Relaxed structures from a DFT study of these cases:
- RuO4 adsorbed on Si(100)-(2×1), with one H on each dimer atom
- the reaction RuO4 → RuO3* + O* (with further changes of bonds, opening one of the surface's Si-Si bonds, with one of its O inserted into a bond of the surface) on Si(100)-(2×1), with one H on each dimer atom
- the reaction Si-H* + RuO4 → Si-(RuO4·H)* on Si(100)-(2×1), with one H on each dimer atom

They can include metastable forms and reference structures, such as a clean host or a free molecule. Learned potentials proposed many of the starting structures, and made any amorphous part.

A slab (H24O4RuSi56), relaxed in r2SCAN+rVV10 with the first 32 atoms held:
85
Lattice="10.8715 0 0 0 10.8715 0 0 0 27.5" pbc="T T F"
H 0.806 0.806 6.006
H 6.239 0.804 6
H 1.912 1.912 6.006
H 7.35 1.914 6
H 3.524 3.524 6.006
H 8.957 3.522 6
H 4.63 4.63 6.006
H 10.068 4.632 6
H 0.804 6.239 6
H 6.242 6.242 6.006
H 7.348 7.348 6.006
H 1.914 7.35 6
H 3.522 8.957 6
H 8.959 8.959 6.006
H 4.632 10.068 6
H 10.066 10.066 6.006
Si 0 0 6.928
Si 5.436 0 6.928
Si 2.718 2.718 6.928
Si 8.154 2.718 6.928
Si 0 5.436 6.928
Si 5.436 5.436 6.928
Si 2.718 8.154 6.928
Si 8.154 8.154 6.928
Si 4.077 1.359 8.287
Si 9.513 1.359 8.287
Si 1.359 4.077 8.287
Si 6.795 4.077 8.287
Si 4.077 6.795 8.287
Si 9.513 6.795 8.287
Si 1.359 9.513 8.287
Si 6.795 9.513 8.287
Si 8.133 0.022 9.643
Si 5.463 2.691 9.643
Si 10.864 2.737 9.645
Si 8.163 5.421 9.641
Si 2.691 5.463 9.645
Si 0.022 8.132 9.645
Si 5.417 8.161 9.645
Si 2.734 10.863 9.641
Si 4.077 4.076 10.91
Si 9.512 9.513 10.923
Si 1.378 1.376 10.953
Si 9.515 4.084 11.047
Si 6.778 6.776 10.952
Si 4.07 9.511 11.047
Si 6.799 1.356 11.084
Si 1.357 6.798 11.088
Si 0.005 0.003 12.24
Si 8.151 8.149 12.24
Si 2.762 2.741 12.276
Si 5.413 5.392 12.275
Si 8.184 2.73 12.451
Si 10.843 5.44 12.467
Si 2.714 8.184 12.466
Si 5.425 10.842 12.451
Si 9.589 1.294 13.716
Si 4.026 1.391 13.724
Si 1.393 3.991 13.713
Si 6.763 4.128 13.724
Si 4.163 6.761 13.712
Si 9.434 6.882 13.743
Si 6.86 9.436 13.716
Si 1.272 9.591 13.743
Si 8.639 10.387 14.922
Si 2.215 0.503 14.956
Si 0.501 2.201 14.963
Si 5.412 2.742 15.047
Si 2.596 5.558 14.972
Si 7.651 5.939 14.955
Si 5.952 7.653 14.963
Si 10.337 8.689 14.961
O 1.469 6.685 15.553
H 6.279 1.875 15.896
H 4.577 3.577 15.958
H 8.255 10.77 16.312
H 2.591 0.128 16.35
H 0.123 2.592 16.352
H 8.026 5.563 16.35
H 5.561 8.03 16.351
H 10.617 8.409 16.398
O 2.992 5.173 16.57
Ru 1.784 6.388 17.4
O 0.493 5.567 18.075
O 2.612 7.686 18.054

A slab (H24O4RuSi56), relaxed in r2SCAN+rVV10 with the first 32 atoms held:
85
Lattice="10.8715 0 0 0 10.8715 0 0 0 27.5" pbc="T T F"
H 0.806 0.806 6.006
H 6.239 0.804 6
H 1.912 1.912 6.006
H 7.35 1.914 6
H 3.524 3.524 6.006
H 8.957 3.522 6
H 4.63 4.63 6.006
H 10.068 4.632 6
H 0.804 6.239 6
H 6.242 6.242 6.006
H 7.348 7.348 6.006
H 1.914 7.35 6
H 3.522 8.957 6
H 8.959 8.959 6.006
H 4.632 10.068 6
H 10.066 10.066 6.006
Si 0 0 6.928
Si 5.436 0 6.928
Si 2.718 2.718 6.928
Si 8.154 2.718 6.928
Si 0 5.436 6.928
Si 5.436 5.436 6.928
Si 2.718 8.154 6.928
Si 8.154 8.154 6.928
Si 4.077 1.359 8.287
Si 9.513 1.359 8.287
Si 1.359 4.077 8.287
Si 6.795 4.077 8.287
Si 4.077 6.795 8.287
Si 9.513 6.795 8.287
Si 1.359 9.513 8.287
Si 6.795 9.513 8.287
Si 8.124 0.032 9.633
Si 0.033 2.698 9.598
Si 5.426 2.738 9.616
Si 2.751 10.836 9.646
Si 8.187 5.373 9.672
Si 2.678 5.477 9.671
Si 0.008 8.145 9.656
Si 5.426 8.166 9.656
Si 1.373 1.345 10.93
Si 9.482 9.527 10.938
Si 6.723 1.37 11.005
Si 9.622 3.998 11.034
Si 4.074 4.097 10.953
Si 6.819 6.792 10.953
Si 1.309 6.801 11.123
Si 4.072 9.508 11.091
Si 2.707 2.732 12.24
Si 5.361 5.535 12.295
Si 8.165 8.159 12.279
Si 0.003 10.855 12.257
Si 8.207 2.583 12.355
Si 5.426 0.045 12.45
Si 10.79 5.438 12.531
Si 2.645 8.213 12.499
O 8.037 3.949 13.382
Si 6.837 9.489 13.648
Si 3.968 1.417 13.699
Si 1.478 4.088 13.701
Si 4.081 6.824 13.772
Si 9.45 6.975 13.831
Si 1.208 9.57 13.823
Si 9.953 1.385 13.893
Si 6.729 4.758 14.009
Ru 7.823 2.136 14.62
O 6.149 3.494 14.945
Si 2.285 0.453 14.969
Si 3.16 5.039 14.99
Si 5.76 7.933 14.976
Si 0.812 2.33 15.067
Si 10.357 8.672 15.124
O 9.185 0.603 15.161
Si 4.543 3.078 15.242
Si 7.597 6.466 15.245
Si 7.893 10.418 15.488
O 6.852 0.836 15.666
H 2.762 0.071 16.329
H 2.643 5.442 16.331
H 0.156 7.987 16.284
H 5.271 8.514 16.26
H 0.321 2.686 16.428
H 4.47 2.611 16.649
H 7.917 6.052 16.64
H 7.932 9.681 16.772

A slab (H24O4RuSi56), relaxed in r2SCAN+rVV10 with the first 32 atoms held:
85
Lattice="10.8715 0 0 0 10.8715 0 0 0 27.5" pbc="T T F"
H 0.806 0.806 6.006
H 6.239 0.804 6
H 1.912 1.912 6.006
H 7.35 1.914 6
H 3.524 3.524 6.006
H 8.957 3.522 6
H 4.63 4.63 6.006
H 10.068 4.632 6
H 0.804 6.239 6
H 6.242 6.242 6.006
H 7.348 7.348 6.006
H 1.914 7.35 6
H 3.522 8.957 6
H 8.959 8.959 6.006
H 4.632 10.068 6
H 10.066 10.066 6.006
Si 0 0 6.928
Si 5.436 0 6.928
Si 2.718 2.718 6.928
Si 8.154 2.718 6.928
Si 0 5.436 6.928
Si 5.436 5.436 6.928
Si 2.718 8.154 6.928
Si 8.154 8.154 6.928
Si 4.077 1.359 8.287
Si 9.513 1.359 8.287
Si 1.359 4.077 8.287
Si 6.795 4.077 8.287
Si 4.077 6.795 8.287
Si 9.513 6.795 8.287
Si 1.359 9.513 8.287
Si 6.795 9.513 8.287
Si 10.859 2.726 9.619
Si 8.174 5.41 9.632
Si 2.701 5.464 9.634
Si 0.026 8.116 9.64
Si 5.405 8.187 9.64
Si 8.139 0.019 9.657
Si 5.453 2.694 9.66
Si 2.739 10.863 9.666
Si 1.376 1.411 10.945
Si 4.064 4.091 10.928
Si 6.777 6.787 10.899
Si 9.535 9.502 10.929
Si 9.485 4.014 11.025
Si 6.792 1.348 11.106
Si 1.358 6.775 11.071
Si 4.079 9.512 11.106
Si 0.024 0.022 12.22
Si 5.426 5.445 12.233
Si 8.076 8.193 12.221
Si 2.693 2.812 12.317
Si -0.001 5.312 12.368
Si 5.43 0.014 12.536
Si 8.174 2.702 12.495
Si 2.694 8.149 12.485
Si 9.47 6.808 13.447
Si 9.559 1.208 13.72
Si 4.047 1.546 13.749
Si 6.723 4.153 13.69
Si 4.13 6.725 13.708
Si 1.485 9.802 13.68
Si 6.852 9.406 13.792
Si 1.204 3.841 13.895
O 10.721 7.603 14.203
O 8.821 6.291 14.91
Si 2.351 0.587 14.997
Si 5.058 3.226 15.005
Si 5.821 7.673 14.999
Si 8.67 10.322 14.965
Si 0.433 1.988 15.052
Ru 0.022 5.529 15.086
Si 10.706 9.029 15.094
O 2.037 4.573 15.187
Si 3.602 5.099 15.324
Si 7.276 5.782 15.268
H 2.741 0.058 16.336
H 5.596 2.735 16.308
H 5.309 8.148 16.317
H 8.305 10.766 16.342
H 0.038 2.346 16.437
H 0.148 8.694 16.51
O 10.614 4.865 16.645
H 7.272 5.273 16.661
H 3.759 5.663 16.691

A slab (H24O4RuSi56), relaxed in r2SCAN+rVV10 with the first 32 atoms held:
85
Lattice="10.8715 0 0 0 10.8715 0 0 0 27.5" pbc="T T F"
H 0.806 0.806 6.006
H 6.239 0.804 6
H 1.912 1.912 6.006
H 7.35 1.914 6
H 3.524 3.524 6.006
H 8.957 3.522 6
H 4.63 4.63 6.006
H 10.068 4.632 6
H 0.804 6.239 6
H 6.242 6.242 6.006
H 7.348 7.348 6.006
H 1.914 7.35 6
H 3.522 8.957 6
H 8.959 8.959 6.006
H 4.632 10.068 6
H 10.066 10.066 6.006
Si 0 0 6.928
Si 5.436 0 6.928
Si 2.718 2.718 6.928
Si 8.154 2.718 6.928
Si 0 5.436 6.928
Si 5.436 5.436 6.928
Si 2.718 8.154 6.928
Si 8.154 8.154 6.928
Si 4.077 1.359 8.287
Si 9.513 1.359 8.287
Si 1.359 4.077 8.287
Si 6.795 4.077 8.287
Si 4.077 6.795 8.287
Si 9.513 6.795 8.287
Si 1.359 9.513 8.287
Si 6.795 9.513 8.287
Si 8.133 0.022 9.643
Si 5.463 2.691 9.643
Si 10.864 2.737 9.645
Si 8.163 5.421 9.641
Si 2.691 5.463 9.645
Si 0.022 8.132 9.645
Si 5.417 8.161 9.645
Si 2.733 10.863 9.642
Si 4.077 4.077 10.91
Si 9.512 9.513 10.923
Si 1.378 1.376 10.953
Si 9.515 4.084 11.048
Si 6.778 6.776 10.952
Si 4.07 9.511 11.047
Si 6.799 1.356 11.084
Si 1.357 6.797 11.088
Si 0.005 0.003 12.241
Si 8.151 8.149 12.24
Si 2.762 2.741 12.277
Si 5.413 5.392 12.276
Si 8.184 2.73 12.451
Si 10.843 5.44 12.467
Si 2.714 8.183 12.466
Si 5.425 10.842 12.451
Si 9.589 1.294 13.716
Si 4.026 1.39 13.724
Si 1.394 3.991 13.715
Si 6.764 4.128 13.724
Si 4.163 6.761 13.713
Si 9.434 6.883 13.743
Si 6.86 9.436 13.716
Si 1.271 9.591 13.743
Si 8.638 10.388 14.922
Si 2.215 0.503 14.956
Si 0.501 2.201 14.964
Si 5.403 2.75 15.046
Si 2.595 5.56 14.974
Si 7.651 5.939 14.956
Si 5.952 7.653 14.964
Si 10.336 8.69 14.961
O 1.466 6.689 15.548
H 6.26 1.895 15.917
H 4.558 3.596 15.936
H 8.254 10.771 16.313
H 2.591 0.127 16.35
H 0.123 2.592 16.353
H 8.026 5.563 16.35
H 5.561 8.031 16.352
H 10.616 8.411 16.398
O 2.985 5.179 16.576
Ru 1.775 6.399 17.397
O 2.602 7.699 18.048
O 0.482 5.582 18.072

A slab (H24O4RuSi56), relaxed in r2SCAN+rVV10 with the first 32 atoms held:
85
Lattice="10.8715 0 0 0 10.8715 0 0 0 27.5" pbc="T T F"
H 0.806 0.806 6.006
H 6.239 0.804 6
H 1.912 1.912 6.006
H 7.35 1.914 6
H 3.524 3.524 6.006
H 8.957 3.522 6
H 4.63 4.63 6.006
H 10.068 4.632 6
H 0.804 6.239 6
H 6.242 6.242 6.006
H 7.348 7.348 6.006
H 1.914 7.35 6
H 3.522 8.957 6
H 8.959 8.959 6.006
H 4.632 10.068 6
H 10.066 10.066 6.006
Si 0 0 6.928
Si 5.436 0 6.928
Si 2.718 2.718 6.928
Si 8.154 2.718 6.928
Si 0 5.436 6.928
Si 5.436 5.436 6.928
Si 2.718 8.154 6.928
Si 8.154 8.154 6.928
Si 4.077 1.359 8.287
Si 9.513 1.359 8.287
Si 1.359 4.077 8.287
Si 6.795 4.077 8.287
Si 4.077 6.795 8.287
Si 9.513 6.795 8.287
Si 1.359 9.513 8.287
Si 6.795 9.513 8.287
Si 5.459 2.691 9.635
Si 8.166 5.421 9.632
Si 0.029 8.127 9.644
Si 5.4 8.173 9.647
Si 2.738 10.854 9.631
Si 8.13 0.037 9.65
Si 10.854 2.73 9.655
Si 2.681 5.486 9.652
Si 4.072 4.082 10.888
Si 6.768 6.774 10.924
Si 9.504 9.479 10.929
Si 1.397 1.343 10.966
Si 6.788 1.363 11.089
Si 9.522 4.098 11.05
Si 1.358 6.833 11.122
Si 4.053 9.526 11.065
Si 10.784 0.053 12.212
Si 5.419 5.389 12.242
Si 8.108 8.144 12.233
Si 2.759 2.75 12.253
Si 8.169 2.751 12.435
Si 10.844 5.456 12.472
Si 2.699 8.24 12.519
Si 5.409 10.859 12.459
Si 4.145 6.741 13.644
Si 9.547 1.301 13.729
Si 4.028 1.442 13.712
Si 1.382 3.967 13.684
Si 6.769 4.159 13.722
Si 9.427 6.911 13.716
Si 6.819 9.428 13.715
Si 1.695 9.287 14.498
Si 0.461 2.228 14.938
Si 2.536 5.578 14.924
Si 7.651 5.976 14.944
Si 5.902 7.631 14.943
Si 10.282 8.722 14.95
Si 8.587 10.403 14.916
Si 2.243 0.645 15.029
Si 5.379 2.816 15.043
O 1.261 6.614 15.237
H 6.203 1.962 15.946
H 4.511 3.684 15.891
O 2.544 8.727 15.873
H 0.063 2.644 16.313
H 8.034 5.586 16.332
H 5.509 8.01 16.329
H 8.202 10.803 16.3
H 10.395 8.343 16.395
H 2.697 0.602 16.45
O 3.108 5.656 16.478
Ru 2.046 7.243 16.909
O 1.327 7.327 18.394

A slab (H24O4RuSi56), relaxed in r2SCAN+rVV10 with the first 32 atoms held:
85
Lattice="10.8715 0 0 0 10.8715 0 0 0 27.5" pbc="T T F"
H 0.806 0.806 6.006
H 6.239 0.804 6
H 1.912 1.912 6.006
H 7.35 1.914 6
H 3.524 3.524 6.006
H 8.957 3.522 6
H 4.63 4.63 6.006
H 10.068 4.632 6
H 0.804 6.239 6
H 6.242 6.242 6.006
H 7.348 7.348 6.006
H 1.914 7.35 6
H 3.522 8.957 6
H 8.959 8.959 6.006
H 4.632 10.068 6
H 10.066 10.066 6.006
Si 0 0 6.928
Si 5.436 0 6.928
Si 2.718 2.718 6.928
Si 8.154 2.718 6.928
Si 0 5.436 6.928
Si 5.436 5.436 6.928
Si 2.718 8.154 6.928
Si 8.154 8.154 6.928
Si 4.077 1.359 8.287
Si 9.513 1.359 8.287
Si 1.359 4.077 8.287
Si 6.795 4.077 8.287
Si 4.077 6.795 8.287
Si 9.513 6.795 8.287
Si 1.359 9.513 8.287
Si 6.795 9.513 8.287
Si 8.133 0.022 9.645
Si 5.462 2.693 9.642
Si 10.849 2.743 9.645
Si 8.174 5.415 9.644
Si 2.694 5.46 9.645
Si 0.023 8.132 9.644
Si 5.412 8.175 9.644
Si 2.739 10.85 9.64
Si 1.359 1.357 10.919
Si 4.08 4.076 10.914
Si 6.791 6.796 10.925
Si 9.513 9.51 10.924
Si 6.797 1.358 11.084
Si 9.519 4.089 11.082
Si 1.36 6.799 11.084
Si 4.068 9.508 11.076
Si 2.731 2.71 12.229
Si 5.435 5.426 12.241
Si 8.159 8.146 12.242
Si 0.004 10.867 12.239
Si 8.163 2.726 12.472
Si 0.003 5.449 12.493
Si 2.713 8.157 12.488
Si 5.433 10.857 12.471
Si 9.589 1.295 13.714
Si 4.005 1.412 13.716
Si 1.448 4.005 13.71
Si 6.736 4.151 13.723
Si 4.148 6.729 13.737
Si 6.862 9.431 13.718
Si 9.441 6.876 13.753
Si 1.278 9.583 13.754
Si 0.518 2.212 14.928
Si 4.977 3.167 14.934
Si 3.286 4.873 14.932
Si 8.63 10.397 14.929
Si 2.215 0.505 14.954
Si 7.652 5.939 14.96
Si 5.949 7.641 14.952
Si 10.322 8.701 14.955
O 2.478 7.894 15.869
H 0.142 2.614 16.32
H 5.334 2.806 16.337
H 0.742 4.879 16.327
H 5.576 8.023 16.345
H 8.249 10.78 16.321
H 2.59 0.153 16.353
H 8.019 5.552 16.352
H 10.65 8.389 16.379
O 3.036 5.277 16.527
O 0.469 5.806 16.459
Ru 1.974 6.771 17.039
O 1.912 6.956 18.699

A slab (H24O4RuSi56), relaxed in r2SCAN+rVV10 with the first 32 atoms held:
85
Lattice="10.8715 0 0 0 10.8715 0 0 0 27.5" pbc="T T F"
H 0.806 0.806 6.006
H 6.239 0.804 6
H 1.912 1.912 6.006
H 7.35 1.914 6
H 3.524 3.524 6.006
H 8.957 3.522 6
H 4.63 4.63 6.006
H 10.068 4.632 6
H 0.804 6.239 6
H 6.242 6.242 6.006
H 7.348 7.348 6.006
H 1.914 7.35 6
H 3.522 8.957 6
H 8.959 8.959 6.006
H 4.632 10.068 6
H 10.066 10.066 6.006
Si 0 0 6.928
Si 5.436 0 6.928
Si 2.718 2.718 6.928
Si 8.154 2.718 6.928
Si 0 5.436 6.928
Si 5.436 5.436 6.928
Si 2.718 8.154 6.928
Si 8.154 8.154 6.928
Si 4.077 1.359 8.287
Si 9.513 1.359 8.287
Si 1.359 4.077 8.287
Si 6.795 4.077 8.287
Si 4.077 6.795 8.287
Si 9.513 6.795 8.287
Si 1.359 9.513 8.287
Si 6.795 9.513 8.287
Si 8.145 0.016 9.641
Si 5.444 2.699 9.645
Si 10.844 2.745 9.644
Si 2.703 5.445 9.641
Si 8.175 5.415 9.643
Si 0.019 8.146 9.645
Si 5.414 8.176 9.645
Si 2.744 10.845 9.645
Si 1.359 1.36 10.91
Si 6.795 6.795 10.923
Si 6.793 1.352 11.047
Si 4.058 4.06 10.952
Si 1.366 6.797 11.048
Si 9.53 9.532 10.952
Si 9.509 4.081 11.084
Si 4.079 9.51 11.088
Si 5.431 5.433 12.24
Si 8.157 8.158 12.24
Si 0.023 0.044 12.276
Si 2.674 2.696 12.276
Si 8.124 2.707 12.451
Si 0.012 5.466 12.451
Si 2.722 8.125 12.467
Si 5.465 10.868 12.467
Si 9.544 1.308 13.724
Si 4.042 1.445 13.713
Si 1.41 4.046 13.724
Si 6.718 4.142 13.716
Si 4.165 6.716 13.743
Si 9.448 6.872 13.716
Si 6.874 9.425 13.743
Si 1.273 9.547 13.714
Si 7.67 5.92 14.922
Si 0.034 2.684 15.046
Si 4.935 3.234 14.964
Si 3.221 4.933 14.956
Si 5.972 7.618 14.96
Si 10.355 8.655 14.964
Si 8.656 10.369 14.956
Si 2.841 10.749 14.974
O 3.973 9.62 15.544
H 0.882 1.836 15.933
H 10.052 3.538 15.921
H 8.054 5.536 16.312
H 5.313 2.844 16.352
H 2.845 5.309 16.35
H 5.692 7.898 16.398
H 10.745 8.276 16.353
H 8.281 10.745 16.35
O 2.462 0.263 16.577
Ru 3.685 9.924 17.394
O 4.982 10.753 18.047
O 2.869 8.629 18.068

A slab (H24O4RuSi56), relaxed in r2SCAN+rVV10 with the first 32 atoms held:
85
Lattice="10.8715 0 0 0 10.8715 0 0 0 27.5" pbc="T T F"
H 0.806 0.806 6.006
H 6.239 0.804 6
H 1.912 1.912 6.006
H 7.35 1.914 6
H 3.524 3.524 6.006
H 8.957 3.522 6
H 4.63 4.63 6.006
H 10.068 4.632 6
H 0.804 6.239 6
H 6.242 6.242 6.006
H 7.348 7.348 6.006
H 1.914 7.35 6
H 3.522 8.957 6
H 8.959 8.959 6.006
H 4.632 10.068 6
H 10.066 10.066 6.006
Si 0 0 6.928
Si 5.436 0 6.928
Si 2.718 2.718 6.928
Si 8.154 2.718 6.928
Si 0 5.436 6.928
Si 5.436 5.436 6.928
Si 2.718 8.154 6.928
Si 8.154 8.154 6.928
Si 4.077 1.359 8.287
Si 9.513 1.359 8.287
Si 1.359 4.077 8.287
Si 6.795 4.077 8.287
Si 4.077 6.795 8.287
Si 9.513 6.795 8.287
Si 1.359 9.513 8.287
Si 6.795 9.513 8.287
Si 8.131 0.032 9.643
Si 5.462 2.697 9.645
Si 10.835 2.748 9.647
Si 2.703 5.459 9.646
Si 0.026 8.131 9.644
Si 5.422 8.156 9.636
Si 2.738 10.852 9.638
Si 8.172 5.412 9.651
Si 1.35 1.364 10.909
Si 4.097 4.088 10.926
Si 6.79 6.782 10.939
Si 9.515 9.522 10.909
Si 4.071 9.485 11.045
Si 6.794 1.365 11.091
Si 9.493 4.075 11.104
Si 1.365 6.792 11.084
Si 10.866 0.013 12.232
Si 2.715 2.734 12.211
Si 8.162 8.162 12.22
Si 5.433 5.433 12.289
Si 5.447 10.811 12.428
Si 8.129 2.722 12.534
Si 0.007 5.433 12.481
Si 2.72 8.166 12.48
Si 3.938 1.313 13.6
Si 9.593 1.288 13.74
Si 1.443 3.992 13.723
Si 4.151 6.756 13.75
Si 9.474 6.909 13.698
Si 6.882 9.432 13.722
Si 1.285 9.606 13.718
Si 6.748 4.209 13.813
H 4.85 2.262 14.335
Si 10.38 8.68 14.939
Si 8.663 10.37 14.95
Si 2.211 0.502 14.961
Si 0.516 2.212 14.958
Si 3.121 5.042 14.991
Si 7.726 6.013 14.958
Si 5.967 7.663 14.971
Si 5.115 3.833 15.517
H 2.64 0.111 16.333
H 0.145 2.6 16.349
H 2.593 5.53 16.299
H 8.176 5.654 16.331
H 10.759 8.283 16.326
H 8.277 10.742 16.342
H 5.598 8.068 16.357
O 5.133 2.484 16.542
O 5.649 4.773 16.841
Ru 5.753 3.37 18.106
O 7.353 2.972 18.391
O 4.528 3.515 19.234

A slab (H24O4RuSi56), relaxed in r2SCAN+rVV10 with the first 32 atoms held:
85
Lattice="10.8715 0 0 0 10.8715 0 0 0 27.5" pbc="T T F"
H 0.806 0.806 6.006
H 6.239 0.804 6
H 1.912 1.912 6.006
H 7.35 1.914 6
H 3.524 3.524 6.006
H 8.957 3.522 6
H 4.63 4.63 6.006
H 10.068 4.632 6
H 0.804 6.239 6
H 6.242 6.242 6.006
H 7.348 7.348 6.006
H 1.914 7.35 6
H 3.522 8.957 6
H 8.959 8.959 6.006
H 4.632 10.068 6
H 10.066 10.066 6.006
Si 0 0 6.928
Si 5.436 0 6.928
Si 2.718 2.718 6.928
Si 8.154 2.718 6.928
Si 0 5.436 6.928
Si 5.436 5.436 6.928
Si 2.718 8.154 6.928
Si 8.154 8.154 6.928
Si 4.077 1.359 8.287
Si 9.513 1.359 8.287
Si 1.359 4.077 8.287
Si 6.795 4.077 8.287
Si 4.077 6.795 8.287
Si 9.513 6.795 8.287
Si 1.359 9.513 8.287
Si 6.795 9.513 8.287
Si 8.132 0.016 9.647
Si 5.456 2.697 9.642
Si 10.85 2.74 9.64
Si 8.172 5.418 9.641
Si 2.703 5.458 9.648
Si 0.022 8.133 9.642
Si 5.41 8.179 9.646
Si 2.742 10.848 9.645
Si 1.36 1.359 10.916
Si 4.088 4.079 10.934
Si 6.792 6.798 10.921
Si 9.511 9.503 10.933
Si 6.786 1.354 11.073
Si 9.51 4.08 11.066
Si 1.364 6.802 11.075
Si 4.075 9.515 11.091
Si 0.001 0.003 12.236
Si 2.715 2.718 12.236
Si 5.448 5.445 12.258
Si 8.144 8.144 12.255
Si 5.43 0.006 12.494
Si 8.144 2.719 12.452
Si 10.87 5.445 12.456
Si 2.713 8.159 12.495
Si 9.559 1.287 13.712
Si 3.994 1.445 13.737
Si 1.433 4.03 13.714
Si 6.735 4.129 13.746
Si 4.146 6.722 13.739
Si 9.458 6.86 13.741
Si 6.867 9.446 13.738
Si 1.274 9.596 13.737
Si 0.501 2.216 14.868
Si 2.209 0.51 14.969
Si 4.928 3.23 14.957
Si 3.221 4.927 14.956
Si 7.614 5.98 14.973
Si 5.908 7.682 14.973
Si 10.359 8.663 14.957
Si 8.662 10.371 14.954
O 8.438 2.99 15.594
O 10.632 5.163 15.646
H 0.005 2.707 16.277
H 2.834 5.301 16.347
H 10.74 8.295 16.35
H 8.288 10.76 16.344
H 2.562 0.157 16.374
H 5.295 2.846 16.35
Ru 9.455 4.142 16.354
H 5.531 8.06 16.367
O 8.088 5.504 16.488
O 9.448 4.107 18.225
H 8.79 4.763 18.506

A slab (H24O4RuSi56), relaxed in r2SCAN+rVV10 with the first 32 atoms held:
85
Lattice="10.8715 0 0 0 10.8715 0 0 0 27.5" pbc="T T F"
H 0.806 0.806 6.006
H 6.239 0.804 6
H 1.912 1.912 6.006
H 7.35 1.914 6
H 3.524 3.524 6.006
H 8.957 3.522 6
H 4.63 4.63 6.006
H 10.068 4.632 6
H 0.804 6.239 6
H 6.242 6.242 6.006
H 7.348 7.348 6.006
H 1.914 7.35 6
H 3.522 8.957 6
H 8.959 8.959 6.006
H 4.632 10.068 6
H 10.066 10.066 6.006
Si 0 0 6.928
Si 5.436 0 6.928
Si 2.718 2.718 6.928
Si 8.154 2.718 6.928
Si 0 5.436 6.928
Si 5.436 5.436 6.928
Si 2.718 8.154 6.928
Si 8.154 8.154 6.928
Si 4.077 1.359 8.287
Si 9.513 1.359 8.287
Si 1.359 4.077 8.287
Si 6.795 4.077 8.287
Si 4.077 6.795 8.287
Si 9.513 6.795 8.287
Si 1.359 9.513 8.287
Si 6.795 9.513 8.287
Si 8.127 0.021 9.644
Si 5.441 2.702 9.648
Si 10.863 2.721 9.617
Si 8.199 5.41 9.65
Si 2.702 5.462 9.622
Si 0.025 8.108 9.653
Si 5.421 8.176 9.654
Si 2.737 10.861 9.66
Si 1.398 1.431 10.933
Si 4.011 4.054 10.912
Si 6.813 6.788 10.927
Si 9.527 9.517 10.913
Si 6.773 1.352 11.08
Si 9.553 4.044 11.061
Si 1.374 6.759 11.093
Si 4.075 9.511 11.098
Si 10.867 0.064 12.181
Si 5.375 5.444 12.17
Si 2.534 2.928 12.326
Si 8.133 8.208 12.263
Si 8.154 2.725 12.44
Si 5.388 0.036 12.517
Si 0.137 5.265 12.486
Si 2.682 8.165 12.495
Si 9.554 6.799 13.481
Si 6.599 4.073 13.598
Si 9.542 1.28 13.679
Si 3.904 1.56 13.655
Si 4.126 6.715 13.69
Si 1.36 9.774 13.667
Si 6.853 9.451 13.776
O 8.734 5.981 14.717
O 10.496 7.474 14.733
Si 0.656 4.402 14.756
Si 2.219 0.647 14.944
Si 5.007 3.118 14.951
Si 5.822 7.697 14.95
Si 8.623 10.43 14.975
Si 0.325 2.11 15.107
Si 7.138 5.707 15.144
Si 10.622 9.098 15.185
Si 3.688 5.059 15.323
O 2.124 4.647 15.421
Ru 10.272 5.845 16.143
H 5.62 2.614 16.216
H 8.216 0.051 16.323
H 2.609 0.156 16.299
H 5.338 8.112 16.299
H 10.698 2.001 16.515
H 7.211 5.248 16.559
H 4.081 5.64 16.642
H 0.189 9.049 16.607
O 10.624 5.439 17.723

A slab (H24O4RuSi56, net moment 2 μB), relaxed in r2SCAN+rVV10 with the first 32 atoms held:
85
Lattice="10.8715 0 0 0 10.8715 0 0 0 27.5" pbc="T T F"
H 0.806 0.806 6.006
H 6.239 0.804 6
H 1.912 1.912 6.006
H 7.35 1.914 6
H 3.524 3.524 6.006
H 8.957 3.522 6
H 4.63 4.63 6.006
H 10.068 4.632 6
H 0.804 6.239 6
H 6.242 6.242 6.006
H 7.348 7.348 6.006
H 1.914 7.35 6
H 3.522 8.957 6
H 8.959 8.959 6.006
H 4.632 10.068 6
H 10.066 10.066 6.006
Si 0 0 6.928
Si 5.436 0 6.928
Si 2.718 2.718 6.928
Si 8.154 2.718 6.928
Si 0 5.436 6.928
Si 5.436 5.436 6.928
Si 2.718 8.154 6.928
Si 8.154 8.154 6.928
Si 4.077 1.359 8.287
Si 9.513 1.359 8.287
Si 1.359 4.077 8.287
Si 6.795 4.077 8.287
Si 4.077 6.795 8.287
Si 9.513 6.795 8.287
Si 1.359 9.513 8.287
Si 6.795 9.513 8.287
Si 8.126 0.022 9.643
Si 10.861 2.723 9.628
Si 2.712 5.449 9.618
Si 8.196 5.413 9.644
Si 0.027 8.111 9.648
Si 5.438 2.705 9.653
Si 5.421 8.175 9.654
Si 2.732 10.867 9.662
Si 1.403 1.436 10.947
Si 3.995 4.034 10.929
Si 6.814 6.785 10.928
Si 9.527 9.516 10.91
Si 6.778 1.356 11.08
Si 9.535 4.054 11.064
Si 1.398 6.769 11.066
Si 4.077 9.515 11.093
Si 10.865 0.058 12.179
Si 5.373 5.435 12.16
Si 8.128 8.215 12.265
Si 2.513 2.929 12.377
Si 0.118 5.33 12.444
Si 5.397 0.033 12.51
Si 8.142 2.735 12.458
Si 2.691 8.16 12.487
Si 9.538 6.809 13.482
Si 3.889 1.512 13.642
Si 6.533 4.039 13.614
Si 9.562 1.299 13.677
Si 4.159 6.733 13.675
Si 1.328 9.725 13.663
Si 6.869 9.475 13.777
Si 0.702 4.38 14.605
O 8.711 5.831 14.586
O 10.36 7.466 14.828
Si 2.217 0.586 14.934
Si 5.853 7.713 14.942
Si 4.925 3.092 14.956
Si 8.629 10.468 14.982
Si 0.38 2.113 15.08
Si 7.123 5.692 15.12
Si 10.592 9.093 15.208
Si 3.67 5.086 15.294
O 2.068 4.842 15.374
Ru 10.184 5.69 16.075
H 5.544 2.629 16.235
H 2.61 0.104 16.291
H 8.202 0.09 16.324
H 5.364 8.106 16.295
H 10.751 2.066 16.489
H 7.268 5.267 16.545
H 4.094 5.631 16.619
H 0.187 9.071 16.621
O 10.649 4.852 17.46
